Relaxed crystal structures

Ca2NdNbO6 (Pc), relaxed in r2SCAN:
{"group": "Pc", "cell": {"a": 5.603, "b": 5.895, "c": 9.837, "beta": 124.42}, "sites": [["Ca", "2a", 0, 0.1954, 0], ["Ca", "2a", 0.2283, 0.2446, 0.7452], ["Nd", "2a", 0.4565, 0.3127, 0.4897], ["Nb", "2a", 0.7277, 0.2456, 0.2435], ["O", "2a", 0.0761, 0.0741, 0.3005], ["O", "2a", 0.3899, 0.4301, 0.192], ["O", "2a", 0.4875, 0.0356, 0.6723], ["O", "2a", 0.6181, 0.3023, 0.0152], ["O", "2a", 0.8366, 0.1921, 0.4742], ["O", "2a", 0.9765, 0.4713, 0.8166]]}

Ca2NdNbO6 (P21), relaxed in r2SCAN:
{"group": "P2_1", "cell": {"a": 5.611, "b": 5.878, "c": 9.855, "beta": 124.41}, "sites": [["Ca", "2a", 0.0062, 0, 0.7581], ["Ca", "2a", 0.7645, 0.9477, 0.0072], ["Nd", "2a", 0.2262, 0.059, 0.496], ["Nb", "2a", 0.4867, -0.0021, 0.243], ["O", "2a", 0.1547, 0.1628, 0.2071], ["O", "2a", 0.8418, 0.8123, 0.3112], ["O", "2a", 0.2473, 0.7758, 0.6756], ["O", "2a", 0.7284, 0.2083, 0.8174], ["O", "2a", 0.3906, 0.0634, 0.0243], ["O", "2a", 0.6162, 0.9498, 0.4845]]}
